Relaxed structures from a DFT study of the Al adatom on Al/Cu-terminated θ-CuAl2(101)

They can include metastable forms and reference structures, such as a clean host or a free molecule. Learned potentials proposed many of the starting structures, and made any amorphous part.

A slab (Al67Cu30), relaxed in r2SCAN with the first 54 atoms held:
97
Lattice="7.3883 -9.4601 0 7.2375 9.4601 0 0 0 24" pbc="T T F"
Al 9.391 -6.684 6.5
Al 5.697 -1.953 6.5
Al 10.572 -1.953 6.5
Al 6.878 2.777 6.5
Al 11.753 2.777 6.5
Al 8.059 7.507 6.5
Cu 4.436 -4.151 6.84
Cu 9.311 -4.151 6.84
Cu 0.741 0.579 6.84
Cu 5.617 0.579 6.84
Cu 10.492 0.579 6.84
Cu 6.798 5.309 6.84
Al 6.873 -4.842 7.18
Al 3.179 -0.112 7.18
Al 8.054 -0.112 7.18
Al 12.93 -0.112 7.18
Al 4.36 4.618 7.18
Al 9.235 4.618 7.18
Al 6.873 -7.267 8.374
Al 3.179 -2.537 8.374
Al 8.054 -2.537 8.374
Al 4.36 2.193 8.374
Al 9.235 2.193 8.374
Al 5.541 6.923 8.374
Cu 5.617 -3.229 8.714
Cu 10.492 -3.229 8.714
Cu 1.923 1.502 8.714
Cu 6.798 1.502 8.714
Cu 11.673 1.502 8.714
Cu 7.979 6.232 8.714
Al 4.355 -5.426 9.055
Al 9.231 -5.426 9.055
Al 0.661 -0.696 9.055
Al 5.537 -0.696 9.055
Al 10.412 -0.696 9.055
Al 6.718 4.034 9.055
Al 6.878 -4.839 10.248
Al 3.184 -0.109 10.248
Al 8.059 -0.109 10.248
Al 12.934 -0.109 10.248
Al 4.365 4.622 10.248
Al 9.24 4.622 10.248
Cu 5.617 -7.036 10.588
Cu 1.923 -2.306 10.588
Cu 6.798 -2.306 10.588
Cu 11.673 -2.306 10.588
Cu 3.104 2.424 10.588
Cu 7.979 2.424 10.588
Al 8.054 -7.727 10.929
Al 4.36 -2.997 10.929
Al 9.236 -2.997 10.929
Al 5.541 1.733 10.929
Al 10.417 1.733 10.929
Al 6.722 6.463 10.929
Al 4.41 -5.45 12.166
Al 9.316 -5.448 12.198
Al 0.725 -0.708 12.178
Al 5.598 -0.682 12.192
Al 10.45 -0.709 12.177
Al 6.773 3.998 12.265
Cu 6.812 -6.094 12.603
Al 6.933 -3.66 12.622
Al 11.806 -3.672 12.635
Cu 3.15 -1.362 12.595
Cu 8.01 -1.348 12.636
Cu 12.879 -1.349 12.596
Al 12.864 1.089 12.622
Cu 4.353 3.346 12.637
Cu 9.183 3.363 12.599
Al 9.291 5.807 12.61
Al 3.262 1.093 12.683
Al 7.847 1.134 12.65
Al 8.078 -7.77 13.717
Al 4.494 -3.03 13.721
Al 10.434 1.687 13.735
Al 6.883 6.512 13.736
Al 9.364 -3.042 13.768
Al 5.426 1.917 14.286
Cu 10.681 -4.841 14.639
Cu 1.962 -0.109 14.568
Cu 11.734 -0.05 14.643
Cu 6.835 0.019 14.644
Cu 8.214 4.758 14.625
Cu 5.795 -4.759 14.656
Al 8.164 -5.259 14.8
Al 4.376 -0.55 14.823
Al 9.243 -0.5 14.813
Al 14.117 -0.466 14.814
Al 10.567 4.21 14.817
Al 2.103 -2.466 15.039
Al 6.894 -2.405 15.004
Al 11.771 -2.438 15.018
Al 12.824 2.3 15.008
Al 8.055 2.352 15.035
Al 5.79 4.488 15.005
Al 2.805 2.181 15.211
Al 4.514 3.221 16.845
